Relaxed structures from a DFT study of the reaction Ga-O + H2O → Ga-OH + H-O of one molecule with one Ga-O bond in amorphous Ga2O3

They can include metastable forms, forms that only their symmetry keeps from distorting, and reference structures, such as a clean host or a free molecule. Many lattices were held, and may come from another functional. Learned potentials proposed many of the starting structures, and made any amorphous part.

A cell of the film after the reaction (42 Ga, 2 H and 64 O atoms), relaxed in r2SCAN+rVV10:
108
Lattice="10.7767 0.0736 0.2596 0.0737 10.7479 0.222 0.2595 0.2242 10.6648" pbc="T T T"
Ga 5.011 0.133 0.187
O 7.698 2.539 0.292
Ga 2.883 7.815 0.314
Ga 7.145 7.05 0.448
O 9.895 9.11 0.733
O 1.907 2.978 0.771
O 5.476 6.366 0.82
Ga 8.167 9.975 1.279
Ga 10.004 5.546 1.376
O 1.062 10.308 1.375
O 5.184 3.547 1.61
H 1.975 10.581 1.573
O 6.356 10.464 1.736
Ga 8.683 2.434 1.798
O 9.976 3.763 1.845
Ga 0.358 8.544 1.79
O 3.949 0.587 1.942
O 7.666 8.156 1.865
O 2.13 7.863 1.976
O 8.909 0.611 2.095
Ga 0.907 3.106 2.278
Ga 5.248 5.265 2.28
O 10.376 6.908 2.546
Ga 4.257 2.287 2.651
O 4.983 8.217 3.066
Ga 5.059 10.095 3.111
O 0.384 1.605 3.265
O 0.955 4.649 3.311
O 3.792 5.67 3.271
O 7.841 3.005 3.355
O 6.693 5.776 3.4
Ga 6.764 7.664 3.396
Ga 3.217 7.501 3.509
O 2.735 2.82 3.586
Ga 9.794 0.451 3.739
O 10.363 9.337 3.7
H 9.567 8.815 3.971
O 5.345 2.159 4.209
Ga 2.564 4.608 4.241
Ga 7.865 4.586 4.303
Ga 10.865 6.246 4.25
O 2.59 9.13 4.297
O 1.834 6.614 4.619
O 8.22 0.504 4.739
Ga 1.484 1.635 4.829
O 9.168 5.725 4.792
O 7.779 8.397 4.759
Ga 7.155 2.038 4.919
O 5.218 10.178 4.953
Ga 0.892 9 5.13
O 2.855 0.612 5.485
O 0.244 10.774 5.464
Ga 4.583 1.2 5.636
O 0.752 3.046 5.706
O 10.44 7.676 5.663
O 7.616 3.598 5.847
O 4.153 7.452 5.885
Ga 3.613 9.373 5.949
O 2.93 4.78 6.043
Ga 8.7 7.201 5.95
Ga 7.186 9.969 5.966
O 6.363 0.929 6.397
Ga 2.538 6.636 6.391
O 1.835 8.638 6.726
O 5.586 4.988 6.887
Ga 5.696 6.88 6.929
O 6.332 8.68 6.966
Ga 10.011 0.247 7.072
O 7.592 6.358 7.09
O 4.365 2.242 7.224
Ga 4.068 4.03 7.259
O 8.647 9.844 7.255
Ga 10.758 3.427 7.547
Ga 7.35 4.442 7.595
O 4.121 9.912 7.702
O 9.759 1.866 7.832
O 1.638 6.418 7.97
O 9.353 4.576 8.144
Ga 5.826 1.555 8.203
Ga 0.871 8.152 8.289
O 7.266 2.683 8.484
O 1.24 3.667 8.626
O 4.925 7.31 8.64
O 9.864 7.634 8.676
Ga 5.724 9.02 8.686
O 10.761 10.025 8.771
O 3.745 4.554 8.973
Ga 8.838 9.235 9.037
Ga 3.074 10.176 9.138
O 1.938 0.8 9.339
Ga 9.708 5.924 9.329
O 6.064 10.707 9.319
Ga 2.073 5.275 9.42
Ga 8.763 1.877 9.467
O 6.484 4.922 9.517
O 7.318 8.351 9.659
O 1.927 8.759 9.718
Ga 4.891 5.868 9.79
Ga 1.401 2.453 9.989
O 5.108 2.053 10.078
O 8.543 10.809 10.135
O 0.446 5.771 10.212
Ga 0.382 10.674 10.303
O 10.447 1.801 10.495
Ga 6.284 3.393 10.519
O 3.232 6.27 10.645
O 4.208 9.565 10.606
O 8.73 6.009 10.965

A cell of the film with the gas or its products, at a minimum along the reaction's path (42 Ga, 2 H and 64 O atoms), relaxed in r2SCAN+rVV10:
108
Lattice="10.7767 0.0736 0.2596 0.0737 10.7479 0.222 0.2595 0.2242 10.6648" pbc="T T T"
Ga 4.928 0.181 0.193
O 7.738 2.459 0.345
Ga 2.911 7.828 0.278
O 8.513 5.781 0.358
Ga 7.154 7.007 0.45
O 1.962 2.931 0.827
O 5.477 6.359 0.832
O 10.057 9.32 0.972
O 1.348 10.291 1.246
Ga 7.906 10.019 1.303
Ga 10.083 5.547 1.411
O 5.219 3.524 1.612
H 9.933 10.141 1.55
H 2.164 10.725 1.563
Ga 8.766 2.386 1.838
O 10.032 3.741 1.832
O 7.661 8.2 1.823
O 6.213 10.533 1.795
O 3.842 0.595 1.955
O 2.304 7.836 1.99
Ga 0.605 8.596 1.976
O 8.935 0.506 2.095
Ga 0.948 3.09 2.332
Ga 5.281 5.24 2.286
O 10.509 6.942 2.518
Ga 4.252 2.294 2.657
O 5.035 8.202 3.063
Ga 4.889 10.067 3.16
O 0.35 1.595 3.29
O 3.847 5.618 3.319
O 7.887 2.975 3.357
O 0.954 4.654 3.352
O 6.745 5.773 3.357
Ga 6.808 7.668 3.389
O 2.729 2.818 3.598
Ga 3.321 7.457 3.557
Ga 9.845 0.315 3.79
O 10.703 9.397 3.768
O 5.367 2.16 4.2
Ga 2.567 4.595 4.271
Ga 7.899 4.574 4.285
Ga 10.888 6.3 4.258
O 2.728 9.129 4.292
O 1.878 6.642 4.614
O 8.246 0.476 4.74
O 9.167 5.769 4.706
O 7.702 8.387 4.804
Ga 1.457 1.606 4.867
Ga 7.194 2.02 4.915
O 5.244 10.187 4.971
Ga 0.925 9.001 5.083
O 2.881 0.624 5.481
O 0.29 10.799 5.547
Ga 4.604 1.215 5.636
O 0.773 3.047 5.744
O 7.654 3.595 5.842
O 10.494 7.626 5.763
Ga 8.723 7.225 5.892
O 4.201 7.439 5.898
Ga 3.66 9.369 5.953
Ga 7.187 9.958 5.955
O 2.949 4.793 6.067
O 6.394 0.941 6.399
Ga 2.561 6.655 6.391
O 1.869 8.654 6.703
O 5.632 4.99 6.919
Ga 5.753 6.891 6.947
O 6.368 8.693 7.017
Ga 10.016 0.262 7.099
O 7.645 6.362 7.07
O 4.401 2.252 7.226
Ga 4.106 4.04 7.263
O 8.652 9.868 7.279
Ga 10.779 3.429 7.582
Ga 7.4 4.448 7.595
O 4.179 9.918 7.681
O 9.777 1.869 7.89
O 1.653 6.439 7.967
Ga 5.862 1.562 8.201
O 9.375 4.585 8.169
Ga 0.879 8.162 8.252
O 7.297 2.686 8.538
O 1.253 3.679 8.662
O 4.948 7.307 8.653
Ga 5.737 9.03 8.72
O 9.887 7.661 8.803
O 10.765 10.028 8.799
O 3.77 4.55 8.978
Ga 8.811 9.23 9.027
Ga 3.13 10.196 9.09
O 2.042 0.88 9.211
Ga 2.099 5.292 9.404
Ga 9.727 5.918 9.37
O 6.081 10.731 9.351
Ga 8.813 1.83 9.524
O 6.536 4.931 9.554
O 7.316 8.342 9.686
O 1.93 8.813 9.696
Ga 4.919 5.856 9.795
Ga 1.455 2.472 10.021
O 5.102 2.087 10.08
O 0.479 5.761 10.222
Ga 0.613 10.662 10.217
O 8.555 10.75 10.203
O 10.53 1.729 10.523
Ga 6.347 3.373 10.518
O 3.241 6.286 10.616
O 4.24 9.563 10.558

A cell of the film after the reaction (42 Ga, 2 H and 64 O atoms), relaxed in r2SCAN+rVV10:
108
Lattice="10.7767 0.0736 0.2596 0.0737 10.7479 0.222 0.2595 0.2242 10.6648" pbc="T T T"
Ga 4.998 0.173 0.189
Ga 2.939 7.832 0.267
O 7.686 2.434 0.352
O 8.511 5.781 0.367
Ga 7.147 7.008 0.464
O 5.464 6.38 0.836
O 10.091 8.965 0.769
O 1.955 2.914 0.856
Ga 8.047 9.991 1.344
O 1.121 10.296 1.257
Ga 10.074 5.516 1.429
H 1.934 10.752 1.536
O 5.191 3.54 1.604
Ga 8.761 2.358 1.818
O 7.709 8.17 1.847
O 6.295 10.486 1.768
O 3.91 0.592 1.941
O 10.023 3.724 1.853
O 2.295 7.909 1.967
Ga 0.543 8.573 1.966
O 8.97 0.502 2.089
Ga 5.252 5.253 2.28
Ga 0.936 3.079 2.355
O 10.521 6.891 2.545
Ga 4.255 2.291 2.653
O 5.036 8.208 3.059
Ga 4.966 10.078 3.144
O 0.369 1.568 3.294
O 7.892 2.968 3.347
O 3.817 5.648 3.303
O 0.938 4.626 3.403
O 6.724 5.764 3.35
Ga 6.803 7.657 3.392
Ga 3.295 7.494 3.533
O 2.743 2.816 3.607
Ga 9.853 0.281 3.758
O 10.65 9.33 3.781
O 5.382 2.17 4.191
Ga 2.575 4.598 4.269
Ga 7.885 4.568 4.267
Ga 10.878 6.276 4.295
O 2.713 9.144 4.299
O 1.864 6.669 4.612
O 8.251 0.463 4.727
O 9.139 5.774 4.71
O 7.667 8.371 4.827
Ga 1.463 1.589 4.87
Ga 7.212 2.016 4.908
O 5.259 10.193 4.969
Ga 0.918 8.969 5.079
O 2.899 0.63 5.491
O 0.304 10.775 5.533
Ga 4.618 1.237 5.625
O 0.792 3.023 5.766
O 7.651 3.604 5.835
O 10.486 7.601 5.825
Ga 8.708 7.223 5.899
O 4.204 7.468 5.922
Ga 3.651 9.403 5.961
Ga 7.176 9.964 5.956
O 2.956 4.813 6.059
O 6.401 0.953 6.396
Ga 2.563 6.672 6.389
O 1.878 8.657 6.699
O 5.642 5.023 6.915
Ga 5.753 6.927 6.973
Ga 10.05 0.26 7.095
O 7.657 6.395 7.129
O 6.361 8.728 7.064
O 4.409 2.276 7.214
Ga 4.117 4.063 7.253
O 8.675 9.864 7.253
Ga 10.785 3.424 7.591
Ga 7.401 4.466 7.587
O 4.16 9.974 7.714
O 9.767 1.866 7.882
O 1.609 6.437 7.948
Ga 5.855 1.567 8.195
O 9.382 4.593 8.17
Ga 0.893 8.19 8.249
O 7.288 2.707 8.523
O 1.252 3.692 8.671
O 4.922 7.322 8.668
Ga 5.674 9.066 8.758
O 10.82 10.049 8.777
O 3.761 4.573 8.963
O 9.903 7.715 8.966
Ga 8.727 9.239 8.985
Ga 3.059 10.227 9.106
O 1.951 0.869 9.3
O 6.197 10.749 9.349
Ga 2.091 5.317 9.395
Ga 9.728 5.917 9.377
Ga 8.773 1.862 9.502
O 6.523 4.937 9.565
O 7.281 8.348 9.708
O 1.991 8.765 9.668
Ga 4.91 5.864 9.798
Ga 1.432 2.495 10.041
O 5.091 2.074 10.063
O 0.474 5.757 10.24
O 8.695 10.732 10.222
Ga 0.408 10.716 10.265
O 10.464 1.826 10.537
Ga 6.312 3.38 10.523
O 4.273 9.586 10.522
O 3.239 6.275 10.641
H 10.244 8.415 10.845

A cell of the film with the gas or its products, at a minimum along the reaction's path (42 Ga, 2 H and 64 O atoms), relaxed in r2SCAN+rVV10:
108
Lattice="10.8116 -0.0692 -0.0352 -0.0692 10.5861 -0.1108 -0.0352 -0.1108 10.7491" pbc="T T T"
O 9.522 6.214 -0.052
Ga 1.804 10.322 -0.102
O 6.2 0.867 0.173
Ga 9.822 0.376 0.314
Ga 6.998 2.615 0.291
Ga 1.041 3.102 0.309
O 4.454 6.486 0.268
O 10.718 9.204 0.301
Ga 2.592 6.376 0.566
O 8.59 1.75 0.89
O 1.389 5.007 0.894
Ga 7.993 5.502 1.02
O 7.973 9.697 0.977
O 4.041 2.179 1.334
O 7.124 7.11 1.296
Ga 4.87 0.396 1.464
O 2.01 9.826 1.623
Ga 5.298 7.401 1.653
O 6.497 3.747 1.764
O 4.829 9.145 2.023
O 0.676 2.954 2.22
O 2.766 7.213 2.244
O 10.14 0.254 2.292
Ga 8.096 8.368 2.327
Ga 0.309 9.331 2.277
Ga 7.968 0.654 2.4
Ga 4.706 3.491 2.442
O 9.88 7.774 2.621
Ga 1.457 4.564 2.708
O 8.685 4.975 2.66
O 6.142 0.975 2.815
O 3.298 4.635 2.78
Ga 3.067 9.06 2.993
Ga 10.385 1.851 3.23
O 5.377 6.31 3.214
Ga 7.466 3.637 3.459
O 7.927 9.802 3.534
O 8.572 2.142 3.577
O 3.729 0.27 3.699
Ga 3.567 6.33 3.732
Ga 9.55 6.186 3.778
O 1.294 9.095 3.861
O 0.505 5.486 3.973
O 5.594 3.582 4.09
H 9.959 8.574 4.086
O 7.864 7.304 4.194
Ga 5.492 0.227 4.358
O 3.667 8.1 4.504
O 0.544 1.214 4.663
Ga 6.478 6.185 4.727
Ga 2.42 1.103 4.756
O 3.008 2.746 5.093
O 7.644 4.724 5.107
O 9.914 8.74 5.069
O 2.868 5.625 5.275
Ga 7.887 9.171 5.27
O 5.998 9.415 5.315
H 9.973 7.713 5.425
Ga 4.709 2.95 5.602
O 9.987 6.416 5.72
Ga 1.072 9.191 5.684
O 5.726 1.42 5.789
Ga 1.063 5.88 5.822
O 9.937 3.015 5.99
Ga 4.664 8.339 6.005
O 2.464 10.419 6.005
O 5.346 6.586 6.127
Ga 10.449 1.309 6.314
O 8.537 0.32 6.471
Ga 8.485 3.855 6.51
O 1.465 7.636 6.641
Ga 3.725 5.501 6.887
O 8.05 8.333 6.959
O 0.031 10.245 6.963
Ga 6.971 1.114 7.13
O 4.731 3.983 7.141
Ga 9.027 6.824 7.326
O 1.664 4.986 7.363
O 1.105 1.921 7.501
O 7.314 2.91 7.61
O 3.947 8.848 7.61
Ga 2.179 0.472 7.818
O 8.99 5.095 7.825
Ga 9.307 9.58 7.794
Ga 1.377 3.503 8.328
Ga 2.328 7.871 8.307
O 6.421 -0.03 8.4
O 3.838 1.144 8.364
O 3.647 6.474 8.438
Ga 6.076 4.076 8.479
O 10.015 7.864 8.478
O 6.508 5.807 8.778
Ga 4.63 10.091 8.822
O 1.781 9.62 8.883
O 8.8 10.406 9.344
Ga 5.226 6.92 9.363
O 10.753 3.482 9.531
Ga 9.393 4.635 9.555
O 2.474 3.134 9.837
O 5.661 8.658 9.827
O 5.514 3.051 9.873
O 1.598 7.184 9.993
Ga 7.08 9.932 10.041
Ga 3.959 2.044 10.088
Ga 10.586 7.494 10.183
O 7.913 4.074 10.451
O 3.728 0.038 10.605
O 0.68 1.124 10.716

A cell of the film with the gas or its products, at a minimum along the reaction's path (42 Ga, 2 H and 64 O atoms), relaxed in r2SCAN+rVV10:
108
Lattice="10.8116 -0.0692 -0.0352 -0.0692 10.5861 -0.1108 -0.0352 -0.1108 10.7491" pbc="T T T"
Ga 1.816 10.344 -0.093
O 9.512 6.244 -0.038
O 6.232 0.863 0.171
Ga 9.799 0.339 0.323
Ga 7.02 2.617 0.274
Ga 0.999 3.096 0.272
O 4.437 6.512 0.265
O 10.724 9.187 0.331
Ga 2.578 6.369 0.559
O 8.608 1.75 0.92
O 1.376 4.992 0.864
O 8.014 9.711 0.905
Ga 7.994 5.478 1.034
O 4.054 2.194 1.31
O 7.105 7.092 1.28
Ga 4.876 0.411 1.446
O 2.007 9.877 1.649
Ga 5.281 7.406 1.655
O 6.527 3.751 1.76
O 4.822 9.158 2.006
O 0.671 2.926 2.19
O 2.743 7.228 2.229
Ga 8.089 8.374 2.208
Ga 0.323 9.308 2.273
O 10.091 0.202 2.359
Ga 7.934 0.651 2.391
Ga 4.723 3.503 2.414
Ga 1.466 4.531 2.665
O 3.301 4.636 2.731
O 8.691 4.987 2.686
O 9.836 7.796 2.67
O 6.118 1.034 2.809
Ga 3.074 9.071 2.99
Ga 10.377 1.851 3.205
O 5.349 6.32 3.207
Ga 7.485 3.624 3.469
O 7.69 9.726 3.452
O 8.568 2.11 3.608
O 3.737 0.266 3.712
Ga 3.534 6.321 3.71
Ga 9.584 6.19 3.813
O 0.541 5.468 3.91
O 1.272 9.063 3.874
H 9.841 8.569 3.999
O 5.58 3.65 4.08
O 7.815 7.219 4.237
Ga 5.513 0.239 4.358
O 3.634 8.087 4.497
H 9.912 10.042 4.562
O 0.512 1.208 4.67
Ga 6.414 6.071 4.732
Ga 2.409 1.079 4.767
O 9.762 9.119 4.854
O 3.013 2.715 5.106
O 7.631 4.675 5.119
Ga 7.729 8.896 5.139
O 2.873 5.588 5.251
O 5.943 9.43 5.366
Ga 4.721 2.95 5.587
O 10.065 6.41 5.642
Ga 1.123 9.109 5.7
O 5.817 1.466 5.757
Ga 1.059 5.822 5.779
O 10.064 3.168 6
Ga 4.611 8.321 6.006
O 2.502 10.384 5.995
O 5.32 6.575 6.13
Ga 10.455 1.413 6.35
Ga 8.568 3.939 6.529
O 8.702 0.566 6.626
O 1.503 7.58 6.655
Ga 3.69 5.476 6.893
O 8.119 8.409 6.891
O 0.102 10.212 6.886
Ga 7.04 1.207 7.14
O 4.734 3.977 7.132
Ga 9.201 6.934 7.184
O 1.697 4.961 7.339
O 1.092 1.899 7.542
O 7.37 2.999 7.623
O 3.934 8.836 7.624
Ga 9.339 9.672 7.725
Ga 2.16 0.431 7.802
O 9.001 5.232 7.81
O 3.816 1.141 8.341
Ga 1.366 3.506 8.322
Ga 2.324 7.855 8.328
O 6.431 0.026 8.361
O 3.641 6.458 8.445
Ga 6.077 4.1 8.469
O 10.053 7.941 8.455
O 6.498 5.81 8.83
Ga 4.641 10.113 8.783
O 1.776 9.611 8.904
O 8.822 10.41 9.325
Ga 5.214 6.934 9.358
O 10.725 3.515 9.499
Ga 9.376 4.702 9.519
O 2.453 3.119 9.827
O 5.67 8.684 9.785
O 5.529 3.037 9.85
O 1.58 7.172 9.991
Ga 7.092 9.948 9.971
Ga 3.956 2.055 10.06
Ga 10.571 7.509 10.155
O 7.945 4.068 10.453
O 3.736 0.053 10.593
O 0.648 1.111 10.732

A cell of the film with the gas or its products, at a minimum along the reaction's path (42 Ga, 2 H and 64 O atoms), relaxed in r2SCAN+rVV10:
108
Lattice="10.8116 -0.0692 -0.0352 -0.0692 10.5861 -0.1108 -0.0352 -0.1108 10.7491" pbc="T T T"
O 9.485 6.28 -0.073
Ga 1.814 10.365 -0.08
O 6.223 0.865 0.18
Ga 9.781 0.324 0.314
Ga 7.025 2.614 0.265
Ga 0.951 3.053 0.267
O 4.382 6.555 0.278
O 10.699 9.185 0.326
Ga 2.525 6.394 0.6
O 8.604 1.748 0.929
O 1.331 4.993 0.852
O 8.005 9.703 0.891
Ga 7.991 5.498 1.019
O 4.063 2.179 1.341
O 7.086 7.098 1.298
Ga 4.884 0.399 1.468
O 1.991 9.87 1.638
Ga 5.268 7.4 1.685
O 6.511 3.726 1.751
O 4.788 9.148 2.016
O 0.753 2.8 2.138
Ga 8.149 8.358 2.169
O 10.09 0.2 2.324
O 2.648 7.217 2.278
Ga 0.296 9.292 2.281
Ga 7.961 0.628 2.411
Ga 4.723 3.51 2.416
Ga 1.49 4.438 2.603
O 9.867 7.71 2.616
O 3.299 4.642 2.73
O 8.626 5.016 2.682
O 6.147 0.984 2.836
Ga 3.044 9.081 3.009
Ga 10.386 1.822 3.178
O 5.297 6.312 3.226
Ga 7.487 3.621 3.447
O 7.785 9.677 3.437
O 8.593 2.124 3.622
O 3.741 0.279 3.727
O 0.321 5.031 3.848
Ga 9.577 6.189 3.829
Ga 3.453 6.328 3.764
O 1.273 9.123 3.852
O 5.579 3.64 4.082
H 9.949 8.569 4.165
O 7.855 7.167 4.329
Ga 5.512 0.217 4.384
O 3.642 8.093 4.503
O 0.526 1.342 4.691
Ga 6.401 6.064 4.725
Ga 2.415 1.111 4.761
O 2.972 2.781 5.066
O 7.63 4.655 5.111
Ga 7.872 8.912 5.134
O 9.837 8.943 5.06
O 2.606 5.588 5.231
O 6.017 9.404 5.342
Ga 4.688 2.974 5.58
Ga 0.88 9.295 5.633
Ga 0.766 4.874 5.667
O 10.223 6.263 5.679
O 5.74 1.461 5.786
Ga 4.654 8.325 5.991
O 2.407 10.42 5.982
O 10.186 3.362 6.065
O 5.222 6.523 6.081
Ga 10.466 1.474 6.349
Ga 8.549 4.005 6.548
H 0.91 7.093 6.533
O 8.706 0.708 6.644
O 1.517 7.834 6.694
Ga 3.542 5.505 6.826
O 8.092 8.429 6.943
O 0.077 10.362 7.01
Ga 7.009 1.251 7.138
O 4.622 4.007 7.123
Ga 9.246 6.974 7.114
O 1.609 4.939 7.352
O 1.145 2.001 7.491
O 7.329 3.057 7.587
O 3.951 8.863 7.595
Ga 9.302 9.717 7.729
Ga 2.113 0.462 7.798
O 8.953 5.298 7.817
O 3.782 1.158 8.349
O 6.42 0.061 8.359
Ga 1.414 3.514 8.424
Ga 5.986 4.12 8.443
O 3.587 6.473 8.404
Ga 2.365 7.934 8.381
O 10.115 7.965 8.394
O 6.433 5.808 8.848
Ga 4.629 10.141 8.766
O 1.801 9.646 8.924
O 8.783 10.412 9.33
Ga 5.157 6.942 9.36
O 10.701 3.519 9.501
Ga 9.363 4.728 9.507
O 5.527 3.02 9.829
O 5.64 8.694 9.762
O 2.463 3.115 9.905
O 1.571 7.19 9.996
Ga 7.064 9.944 9.974
Ga 3.966 2.03 10.095
Ga 10.559 7.535 10.118
O 7.948 4.074 10.455
O 3.742 0.066 10.605
O 0.614 1.093 10.645

A cell of the film after the reaction (42 Ga, 2 H and 64 O atoms), relaxed in r2SCAN+rVV10:
108
Lattice="10.8116 -0.0692 -0.0352 -0.0692 10.5861 -0.1108 -0.0352 -0.1108 10.7491" pbc="T T T"
Ga 1.808 10.344 -0.061
O 9.48 6.263 -0.029
O 6.212 0.862 0.214
Ga 9.774 0.318 0.346
Ga 7.01 2.609 0.298
Ga 0.971 3.029 0.299
O 4.377 6.55 0.288
O 10.705 9.178 0.351
Ga 2.522 6.393 0.607
O 1.371 4.969 0.885
O 7.996 9.698 0.93
O 8.596 1.748 0.957
Ga 7.954 5.5 1.032
O 7.063 7.104 1.315
O 4.048 2.191 1.366
Ga 4.87 0.409 1.501
Ga 5.243 7.404 1.701
O 1.986 9.877 1.67
O 6.491 3.731 1.774
O 4.783 9.157 2.049
O 0.753 2.794 2.168
Ga 8.116 8.354 2.227
O 2.67 7.216 2.287
Ga 0.289 9.283 2.304
O 10.089 0.195 2.351
Ga 7.955 0.631 2.44
Ga 4.709 3.507 2.458
Ga 1.479 4.432 2.643
O 9.85 7.707 2.627
O 8.612 5 2.684
O 6.139 0.993 2.864
O 3.28 4.616 2.864
Ga 3.039 9.097 3.04
Ga 10.384 1.816 3.203
O 5.28 6.3 3.235
Ga 7.479 3.613 3.467
O 7.777 9.7 3.479
O 8.592 2.125 3.648
O 3.739 0.298 3.763
Ga 9.546 6.178 3.819
Ga 3.448 6.338 3.785
O 0.325 5.045 3.879
O 1.266 9.079 3.874
O 5.58 3.617 4.111
H 9.943 8.544 4.176
O 7.815 7.191 4.281
Ga 5.521 0.204 4.409
O 3.643 8.108 4.529
O 0.53 1.345 4.716
Ga 6.393 6.066 4.73
Ga 2.42 1.139 4.808
O 2.984 2.802 5.149
O 7.609 4.659 5.126
O 9.83 8.921 5.069
Ga 7.875 8.902 5.166
O 2.536 5.779 5.32
O 6.022 9.394 5.374
Ga 4.718 2.949 5.622
Ga 0.688 4.928 5.727
O 10.092 6.193 5.656
Ga 0.863 9.276 5.654
O 5.763 1.442 5.818
Ga 4.667 8.313 6.016
O 2.397 10.414 5.994
O 10.174 3.358 6.1
O 5.21 6.502 6.088
H 1.895 7.141 6.062
Ga 10.455 1.466 6.368
Ga 8.551 4.047 6.567
O 8.709 0.695 6.676
O 1.454 7.779 6.691
Ga 3.544 5.45 6.867
O 8.113 8.408 6.965
O 0.073 10.333 7.025
Ga 9.32 6.981 7.137
Ga 7.024 1.256 7.181
O 4.649 3.991 7.155
O 1.626 4.88 7.358
O 1.116 1.965 7.53
O 7.345 3.068 7.609
O 3.956 8.84 7.616
Ga 2.108 0.438 7.815
Ga 9.298 9.709 7.76
O 8.983 5.307 7.862
O 6.42 0.063 8.392
O 3.776 1.141 8.362
Ga 1.388 3.482 8.448
O 3.571 6.459 8.418
Ga 2.329 7.905 8.373
O 10.128 7.98 8.44
Ga 6.015 4.122 8.482
Ga 4.624 10.13 8.781
O 6.429 5.82 8.869
O 1.805 9.62 8.94
Ga 5.142 6.947 9.37
O 8.776 10.407 9.363
Ga 9.361 4.712 9.549
O 10.7 3.506 9.55
O 5.525 3.009 9.846
O 5.627 8.696 9.79
O 2.46 3.096 9.916
O 1.555 7.168 10.008
Ga 7.056 9.941 10.01
Ga 3.965 2.019 10.107
Ga 10.546 7.519 10.16
O 7.921 4.072 10.468
O 3.732 0.07 10.63
O 0.613 1.077 10.672
